Relaxed structures: P4/nmm LaSF(001) on Fm-3m NaCl(100)

5 cells of LaSF(001) on 5 of NaCl(100), with [1-20] along [01-3]; the film is strained by −2.8% and −2.8% in the plane and +3.1% along its normal. The learned potential PET-MAD placed the film on the substrate, for up to three pairs of terminations. DFT then relaxed up to 6 Å on each side of the interface, with the rest of the substrate held and the rest of the film rigid, and the same atoms of each slab alone.

The interface (35 Cl, 30 F, 30 La, 35 Na and 30 S atoms), relaxed in r2SCAN+rVV10:
160
Lattice="3.9255 7.8509 0 -7.8509 3.9255 0 0 0 53.76" pbc="T T F"
Cl -1.96 1.96 7.191
Cl -5.885 5.886 7.191
Cl -1.96 5.886 7.191
Cl 1.966 5.886 7.191
Cl -1.96 9.811 7.191
Na -7.848 3.925 7.297
Na -3.922 3.925 7.297
Na 0.003 3.924 7.297
Na -3.922 7.85 7.297
Na 0.003 7.85 7.297
Na -1.952 1.968 10.005
Cl -7.848 3.925 10.036
Cl -3.923 3.925 10.036
Cl 0.002 3.925 10.036
Na -5.877 5.893 10.005
Na -1.952 5.893 10.005
Na 1.974 5.893 10.005
Cl -3.923 7.85 10.036
Cl 0.003 7.85 10.036
Na -1.952 9.819 10.005
Na 0 0 12.803
Cl -1.963 1.963 12.803
Na -3.926 3.925 12.803
Na 0 3.925 12.803
Cl -5.888 5.888 12.803
Cl -1.963 5.888 12.803
Cl 1.963 5.888 12.803
Na -3.925 7.851 12.803
Na 0 7.851 12.803
Cl -1.963 9.814 12.803
Cl 0 0 15.579
Na -1.963 1.963 15.579
Cl -3.926 3.925 15.579
Cl 0 3.925 15.579
Na -5.888 5.888 15.579
Na -1.963 5.888 15.579
Na 1.963 5.888 15.579
Cl -3.925 7.851 15.579
Cl 0 7.851 15.579
Na -1.963 9.814 15.579
Na 0 0 18.355
Cl -1.963 1.963 18.355
Na -3.926 3.925 18.355
Na 0 3.925 18.355
Cl -5.888 5.888 18.355
Cl -1.963 5.888 18.355
Cl 1.963 5.888 18.355
Na -3.925 7.851 18.355
Na 0 7.851 18.355
Cl -1.963 9.814 18.355
Cl -0.024 0.03 21.149
Na -1.959 1.957 21.096
Na -5.865 5.889 21.134
Na -1.962 5.909 21.14
Na 1.965 5.861 21.132
Cl -3.921 7.847 21.102
Cl 0.032 7.876 21.149
Na -1.988 9.812 21.138
Cl -3.897 3.889 21.15
Cl -0.035 3.898 21.15
Cl 1.967 5.841 23.842
Cl -5.848 5.889 23.849
Na -3.932 3.884 23.91
Na -0.033 3.932 23.924
Na -7.833 3.951 23.924
Cl -1.96 5.919 23.868
Na 0.036 7.835 23.912
Cl -2.001 9.812 23.864
Na -3.922 7.843 23.96
Cl -1.95 1.934 24.53
S -3.872 7.759 27.05
S -1.475 4.635 27.111
S -6.994 5.364 27.113
S 1.595 6.961 27.121
S -0.742 10.144 27.119
La -1.905 1.871 27.904
La 1.234 4.216 28.077
La -4.252 5.008 28.079
La -1.119 7.374 28.078
La -3.485 10.506 28.075
F -0.335 3.034 29.67
F -3.068 3.441 29.67
F -5.83 3.832 29.697
F 0.057 5.793 29.697
F -2.693 6.199 29.68
F -5.426 6.581 29.68
F 3.187 8.15 29.673
F 0.449 8.556 29.674
F -2.311 8.931 29.681
F -5.044 9.314 29.682
La -1.511 4.606 31.311
La -7.019 5.401 31.31
La 1.628 6.982 31.308
La -3.868 7.757 31.343
La -0.717 10.113 31.309
S -1.905 1.868 32.197
S 1.236 4.224 32.197
S -4.26 5.009 32.197
S -1.12 7.364 32.197
S -3.475 10.504 32.197
S -1.512 4.616 34.31
S -7.008 5.401 34.31
S 1.628 6.971 34.31
S -3.867 7.756 34.31
S -0.727 10.111 34.31
La -1.906 1.867 35.194
La 1.234 4.222 35.194
La -4.261 5.007 35.194
La -1.121 7.363 35.194
La -3.476 10.503 35.194
F -0.336 3.045 36.827
F -3.083 3.438 36.829
F -5.831 3.83 36.827
F 0.057 5.793 36.829
F -2.691 6.185 36.827
F -5.439 6.578 36.829
F 3.197 8.149 36.829
F 0.45 8.54 36.827
F -2.298 8.934 36.829
F -5.046 9.326 36.827
La -1.513 4.616 38.463
La -7.009 5.401 38.463
La 1.627 6.971 38.463
La -3.868 7.756 38.463
La -0.728 10.112 38.463
S -1.905 1.868 39.346
S 1.236 4.224 39.346
S -4.26 5.009 39.346
S -1.12 7.364 39.346
S -3.475 10.504 39.346
S -1.512 4.616 41.459
S -7.008 5.401 41.459
S 1.628 6.971 41.459
S -3.867 7.756 41.459
S -0.727 10.111 41.459
La -1.908 1.865 42.342
La 1.233 4.22 42.342
La -4.263 5.005 42.342
La -1.123 7.361 42.342
La -3.478 10.501 42.342
F -0.331 3.042 43.989
F -3.082 3.432 43.99
F -5.827 3.827 43.989
F 0.058 5.787 43.99
F -2.686 6.182 43.989
F -5.437 6.572 43.99
F 3.199 8.142 43.99
F 0.454 8.537 43.989
F -2.297 8.927 43.99
F -5.042 9.323 43.989
La -1.514 4.608 45.646
La -7.01 5.393 45.646
La 1.626 6.963 45.646
La -3.869 7.748 45.646
La -0.729 10.103 45.646
S -1.904 1.865 46.603
S 1.236 4.22 46.603
S -4.259 5.005 46.603
S -1.119 7.36 46.603
S -3.474 10.501 46.603

The strained slab of P4/nmm LaSF(001) alone (30 F, 30 La and 30 S atoms), relaxed in r2SCAN+rVV10:
90
Lattice="3.9255 7.8509 0 -7.8509 3.9255 0 0 0 33.6" pbc="T T F"
S -1.51 4.612 7.048
S -7.005 5.397 7.048
S 1.631 6.967 7.048
S -3.865 7.753 7.048
S -0.725 10.108 7.048
La -1.903 1.864 8.009
La 1.238 4.219 8.009
La -4.258 5.005 8.009
La -1.117 7.36 8.009
La -3.473 10.5 8.009
F -0.332 3.041 9.647
F -3.08 3.434 9.647
F -5.828 3.826 9.647
F 0.061 5.79 9.647
F -2.687 6.182 9.647
F -5.435 6.575 9.647
F 3.201 8.145 9.647
F 0.453 8.537 9.647
F -2.295 8.93 9.647
F -5.042 9.322 9.647
La -1.51 4.612 11.286
La -7.005 5.397 11.286
La 1.631 6.967 11.286
La -3.865 7.752 11.286
La -0.725 10.107 11.286
S -1.903 1.864 12.17
S 1.238 4.22 12.17
S -4.258 5.005 12.17
S -1.117 7.36 12.17
S -3.473 10.5 12.17
S -1.51 4.612 14.283
S -7.005 5.397 14.283
S 1.631 6.967 14.283
S -3.865 7.752 14.283
S -0.725 10.107 14.283
La -1.904 1.863 15.167
La 1.237 4.218 15.167
La -4.259 5.003 15.167
La -1.119 7.358 15.167
La -3.474 10.499 15.167
F -0.333 3.041 16.801
F -3.081 3.434 16.802
F -5.829 3.826 16.801
F 0.059 5.789 16.802
F -2.688 6.181 16.801
F -5.436 6.574 16.802
F 3.2 8.144 16.802
F 0.452 8.536 16.801
F -2.296 8.93 16.802
F -5.044 9.322 16.801
La -1.511 4.612 18.436
La -7.007 5.397 18.436
La 1.63 6.967 18.436
La -3.866 7.752 18.436
La -0.726 10.107 18.436
S -1.903 1.864 19.319
S 1.238 4.22 19.319
S -4.258 5.005 19.319
S -1.117 7.36 19.319
S -3.473 10.5 19.319
S -1.51 4.612 21.432
S -7.005 5.397 21.432
S 1.631 6.967 21.432
S -3.865 7.752 21.432
S -0.725 10.107 21.432
La -1.906 1.861 22.315
La 1.235 4.216 22.315
La -4.261 5.001 22.315
La -1.121 7.357 22.315
La -3.476 10.497 22.315
F -0.329 3.038 23.962
F -3.08 3.428 23.963
F -5.824 3.823 23.962
F 0.06 5.783 23.963
F -2.684 6.178 23.962
F -5.435 6.568 23.963
F 3.201 8.138 23.963
F 0.456 8.533 23.962
F -2.295 8.923 23.963
F -5.039 9.319 23.962
La -1.512 4.604 25.619
La -7.007 5.389 25.619
La 1.629 6.959 25.619
La -3.867 7.744 25.619
La -0.727 10.099 25.619
S -1.902 1.861 26.576
S 1.239 4.216 26.576
S -4.257 5.001 26.576
S -1.117 7.356 26.576
S -3.472 10.497 26.576
